Relaxed surfaces of Ra2PbTiO6 (Fm-3m)

Miller indices refer to the conventional cell with roughly a = 8.4 Å. A slab's termination, or an adsorbate's site, needn't be the most stable one. Unless it was free, the lattice is the bulk crystal's, which may come from another functional.

A (111) slab (36 O, 6 Pb, 12 Ra and 6 Ti atoms), relaxed in r2SCAN:
60
Lattice="5.9165 0 0 0 10.2477 0 0 0 30.4124" pbc="T T F"
Pb 0 0.023 7.901
Ra 0 3.63 9.141
O 1.529 0.854 9.2
O 4.388 0.854 9.2
Ra 2.958 8.373 9.222
O 0 8.544 9.234
O 2.958 3.254 9.262
O 1.351 6.086 9.32
O 4.566 6.086 9.32
Ti 2.958 1.726 10.129
Ti 0 6.881 10.225
Ra 2.958 5.099 11.433
Ra 0 0.028 11.549
O 2.958 0.024 11.531
O 1.52 2.523 11.494
O 4.397 2.523 11.494
O 0 5.172 11.543
O 1.441 7.681 11.549
O 4.476 7.681 11.549
Pb 0 3.412 12.779
Pb 2.958 8.544 12.815
Ra 2.958 1.719 13.932
Ra 0 6.82 13.96
O 0 1.623 14.051
O 1.554 4.31 14.061
O 4.362 4.31 14.061
O 2.958 6.747 14.079
O 1.402 9.435 14.085
O 4.515 9.435 14.085
Ti 0 0 15.206
Ti 2.958 5.124 15.206
O 1.402 0.812 16.328
O 4.515 0.812 16.328
O 2.958 3.501 16.333
O 1.554 5.938 16.351
O 4.362 5.938 16.351
O 0 8.624 16.361
Ra 0 3.428 16.452
Ra 2.958 8.529 16.48
Pb 2.958 1.703 17.597
Pb 0 6.836 17.633
O 1.441 2.566 18.863
O 4.476 2.566 18.863
O 0 5.076 18.869
O 1.52 7.724 18.918
O 4.397 7.724 18.918
Ra 0 10.22 18.863
O 2.958 10.224 18.881
Ra 2.958 5.149 18.98
Ti 0 3.367 20.188
Ti 2.958 8.521 20.284
O 1.351 4.161 21.092
O 4.566 4.161 21.092
O 0 1.704 21.179
Ra 2.958 1.874 21.191
O 2.958 6.994 21.151
O 1.529 9.393 21.212
O 4.388 9.393 21.212
Ra 0 6.618 21.272
Pb 0 10.225 22.512

A (111) slab (18 O, 3 Pb, 6 Ra and 3 Ti atoms), relaxed in r2SCAN with the first 10 atoms held:
30
Lattice="5.9165 0 0 -2.9582 5.1238 0 0 0 29.2047" pbc="T T F"
Ra 0 3.416 12.791
O 1.552 0.896 12.85
O 4.365 0.896 12.85
O 2.958 3.332 12.85
Ti 2.958 1.708 13.998
O 2.958 0.084 15.147
O 1.552 2.52 15.147
O 4.365 2.52 15.147
Ra 0 0 15.206
Pb 0 3.416 16.414
Ra 0 0 7.851
O -1.358 2.632 8.081
O 1.358 2.632 8.081
O 0 4.984 8.081
Ti 0 3.416 9.049
Ra 2.958 1.708 10.194
O 0 1.747 10.33
O -1.445 4.25 10.33
O 1.445 4.25 10.33
Pb 0 0 11.581
Ra 2.958 1.708 17.6
O 0 1.651 17.718
O -1.529 4.298 17.718
O 1.529 4.298 17.718
Ti 0 0 18.949
Ra 0 3.416 19.886
O 1.42 0.82 19.977
O 4.497 0.82 19.977
O 2.958 3.484 19.977
Pb 2.958 1.708 21.259

A (311) slab (60 O, 10 Pb, 20 Ra and 10 Ti atoms), relaxed in r2SCAN:
100
Lattice="10.2477 0 0 3.4159 11.3292 0 0 0 28.534" pbc="T T F"
Pb 3.721 11.237 7.86
Ra 6.842 1.024 8.627
O 7.917 3.811 8.646
Ra 8.576 6.684 8.625
O 9.686 9.416 8.614
O 2.667 3.533 8.706
O 3.71 6.906 8.687
O 1.903 1.009 8.755
O 4.439 9.432 8.751
Ti 3.323 2.076 9.432
Ti 5.054 7.767 9.44
O 4.429 0.382 9.742
O 5.105 2.883 9.735
O 6.071 6.103 9.733
O 6.895 8.556 9.726
O 9.303 0.282 9.778
Ra 10.306 3.174 9.805
Ra 11.977 8.643 9.809
O 10.89 5.993 9.968
Pb 6.805 4.128 10.379
Pb 8.551 9.778 10.354
Ra 3.347 5.176 10.887
O 7.742 2.175 11.122
O 10.39 10.875 11.129
O 2.691 2.264 11.152
O 8.597 5.23 11.199
O 9.421 7.897 11.21
O 4.405 7.956 11.15
Ra 5.161 10.801 11.159
Ti 8.573 0.509 11.619
Ti 10.24 6.177 11.652
O 10.217 1.489 12.217
O 12.824 10.098 12.245
O 11.089 4.439 12.262
O 11.924 7.167 12.287
Ra 5.175 1.529 12.39
O 5.898 4.39 12.363
Ra 6.868 7.197 12.408
O 7.629 10.064 12.415
Pb 1.69 2.593 13.043
Pb 3.385 8.238 13.068
O 7.793 0.737 13.541
Ra 8.538 3.601 13.612
O 9.482 6.417 13.617
Ra 10.251 9.273 13.602
O 2.599 0.674 13.69
O 3.505 3.673 13.705
O 4.304 6.343 13.713
O 5.198 9.324 13.7
Ti 5.124 4.635 14.267
Ti 6.832 10.299 14.267
O 5.943 2.926 14.821
O 6.743 5.596 14.829
O 7.648 8.596 14.844
O 8.465 11.275 14.834
O 11.013 2.852 14.917
Ra 1.71 5.669 14.922
Ra 13.66 11.325 14.932
O 12.702 8.533 14.993
Pb 6.863 1.031 15.466
Pb 8.557 6.676 15.491
Ra 3.38 2.072 16.126
Ra 5.072 7.741 16.144
O 6.034 10.534 16.119
O 8.571 2.102 16.247
O 4.35 4.879 16.171
O 9.406 4.83 16.272
O 10.278 7.78 16.317
O 11.087 10.5 16.289
Ti 10.256 3.092 16.882
Ti 11.922 8.76 16.915
O 0.826 1.372 17.324
O 1.651 4.039 17.335
O 5.843 1.313 17.384
O 7.557 7.005 17.382
O 2.506 7.095 17.412
O 3.274 9.724 17.405
Ra 8.502 9.797 17.375
Ra 6.901 4.094 17.647
Pb 3.443 5.142 18.155
Pb 5.113 10.82 18.18
O 9.606 3.277 18.566
Ra 8.518 0.626 18.725
Ra 10.19 6.095 18.729
O 3.353 0.714 18.808
O 4.177 3.167 18.801
O 5.143 6.386 18.799
O 5.818 8.888 18.792
O 11.192 8.987 18.756
Ti 5.194 1.502 19.094
Ti 6.924 7.194 19.102
O 6.537 2.364 19.847
O 7.58 5.736 19.828
O 8.344 8.261 19.779
O 9.225 11.167 19.783
Ra 1.672 2.585 19.909
O 2.331 5.458 19.888
Ra 3.406 8.246 19.907
O 3.977 11.183 19.92
Pb 9.943 9.361 20.674

A (210) slab (36 O, 6 Pb, 12 Ra and 6 Ti atoms), relaxed in r2SCAN:
60
Lattice="8.3672 0 0 -4.1836 9.3548 0 0 0 27.1458" pbc="T T F"
Ra 1.992 8.947 7.946
O 3.931 4.072 8.022
Pb -0.066 5.773 8.753
O -0.173 1.142 8.902
O 2.745 6.601 8.87
O 4.254 0.924 9.041
Ti 4.34 5.428 9.002
O -2.187 5.573 9.015
O 3.96 7.45 9.122
Ra 2.195 2.627 9.564
O 0.041 7.617 9.845
Ra 6.209 2.809 9.894
Ti 4.126 0.015 10.605
O 6.165 0.005 10.703
Pb 0.009 0.118 10.703
O 0.103 4.629 10.728
O 4.055 4.816 10.712
O 2.21 0.078 10.767
O 4.178 1.888 11.598
Ra 2.088 6.658 11.729
O -0.019 2.044 11.812
Ra -2.073 6.643 11.751
Ti 0.056 3.831 12.415
O 6.394 3.819 12.535
O 4.213 8.372 12.467
O 1.952 3.763 12.648
O -0.009 8.471 12.584
Pb 4.172 3.738 12.668
O -0.003 5.54 13.489
Ra 2.096 0.937 13.575
Ra 6.271 0.934 13.571
O 4.186 5.685 13.657
Pb 0.011 7.488 14.477
O 2.231 7.462 14.498
O 4.193 2.755 14.562
O -2.211 7.407 14.611
O -0.029 2.853 14.679
Ti 4.127 7.395 14.731
O 4.203 9.182 15.334
Ra 2.095 4.568 15.417
Ra 6.256 4.583 15.395
O 0.005 9.338 15.548
Pb -0.009 1.753 16.443
O 6.157 1.793 16.379
O 2.202 1.866 16.443
O 0.129 6.41 16.434
O 4.08 6.596 16.418
Ti 4.241 1.856 16.54
O 4.143 3.609 17.301
Ra -2.025 8.417 17.252
Ra 1.988 8.599 17.582
O 0.223 3.776 18.024
O 4.113 0.947 18.105
O -1.996 5.653 18.131
Ti -0.156 5.797 18.144
O 0.173 0.729 18.244
O 1.438 4.625 18.276
Pb 4.25 5.453 18.393
O 0.253 7.154 19.124
Ra 2.191 2.279 19.199

A (331) slab (72 O, 12 Pb, 24 Ra and 12 Ti atoms), relaxed in r2SCAN:
120
Lattice="11.833 0 0 2.9582 12.8947 0 0 0 27.4374" pbc="T T F"
O 8.874 9.917 7.873
Pb 2.958 12.862 7.933
O 2.937 10.599 7.996
O 1.04 4.305 8.194
O 11.47 4.332 8.442
O 4.414 4.412 8.489
O 7.421 4.414 8.458
Ra 6.196 11.057 8.476
Ra 11.56 11.09 8.484
O 2.893 7.404 8.584
O 8.983 6.966 9.066
Ti 2.948 9.089 9.09
Ra 5.782 6.544 9.152
Ti 8.882 8.781 9.212
Ra 11.918 6.777 9.289
O 1.52 0.14 9.52
O 10.308 0.171 9.513
O 4.277 0.235 9.579
O 7.538 0.26 9.569
Pb 2.788 4.547 9.654
Pb 8.842 4.741 9.787
Ra 5.904 2.519 9.853
O 4.453 9.23 10.117
O 7.404 9.217 10.202
O 10.358 9.257 10.2
O 13.309 9.269 10.158
O 8.927 2.558 10.447
Ra 11.802 2.59 10.42
O 2.888 2.525 10.472
Ti 2.973 0.684 10.732
Ti 8.835 0.731 10.722
O 10.327 5.155 11.142
O 1.399 5.213 11.207
O 4.473 5.242 11.32
O 7.288 5.243 11.313
O 5.949 11.508 11.339
O 11.795 11.531 11.337
Ra 8.88 11.667 11.363
Ra 2.937 11.6 11.472
Pb 5.871 9.51 11.837
Pb 11.849 9.522 11.872
O 11.802 7.421 12.131
O 4.371 0.93 12.24
O 7.462 0.952 12.233
O 5.914 7.484 12.221
O 1.506 0.919 12.313
O 10.336 0.948 12.308
Ra 8.839 7.396 12.313
Ra 2.976 7.456 12.319
Ti 5.854 5.351 12.558
Ti 11.877 5.426 12.783
O 5.906 3.554 13.053
O 11.831 3.585 13.099
Ra 2.97 3.346 13.188
Ra 8.857 3.351 13.199
O 13.372 9.785 13.343
O 4.35 9.809 13.356
O 7.498 9.808 13.423
O 10.247 9.8 13.435
Pb 5.912 1.393 13.652
Pb 11.837 1.322 13.786
O 1.376 5.802 14.014
O 10.46 5.81 14.003
O 4.525 5.8 14.081
O 7.336 5.824 14.095
Ra 5.904 12.263 14.249
Ra 11.851 12.258 14.238
O 8.877 12.024 14.338
O 2.969 12.055 14.384
Ti 8.831 10.183 14.654
Ti 3.021 10.259 14.88
O 4.41 1.796 15.125
O 7.414 1.766 15.129
Ra 5.898 8.153 15.118
Ra 11.869 8.214 15.124
O 1.546 1.784 15.198
O 10.287 1.763 15.204
O 2.961 8.125 15.217
O 8.906 8.188 15.307
Pb 3.004 6.099 15.6
Pb 8.859 6.087 15.565
Ra 5.937 4.01 15.965
Ra 11.828 3.943 16.074
O 2.926 4.101 16.098
O 8.912 4.078 16.101
O 4.402 10.367 16.118
O 13.419 10.366 16.124
O 7.476 10.396 16.231
O 10.381 10.454 16.295
Ti 2.944 2.031 16.705
Ti 8.915 1.984 16.715
Ra 5.947 0.124 17.018
O 3.028 0.19 16.965
O 8.823 0.156 16.99
O 1.47 6.392 17.235
O 10.35 6.352 17.237
O 7.399 6.341 17.279
O 4.422 6.379 17.32
Ra 11.846 0.195 17.585
Pb 11.866 10.868 17.65
Pb 6.087 11.063 17.783
O 1.639 2.479 17.858
O 7.442 2.544 17.925
O 10.211 2.455 17.869
O 4.396 2.574 17.918
Ra 8.789 8.832 18.148
Ti 11.825 6.828 18.226
Ti 5.927 6.52 18.348
Ra 3.093 9.065 18.285
O 11.725 8.643 18.372
O 5.981 8.205 18.854
O 4.46 11.197 18.948
Ra 9.148 4.519 18.953
Ra 2.678 4.553 18.961
O 13.287 11.195 18.979
O 9.238 11.278 18.996
O 7.834 11.304 19.244
O 5.938 5.01 19.441
Pb 5.916 2.748 19.505
O 11.834 5.693 19.565
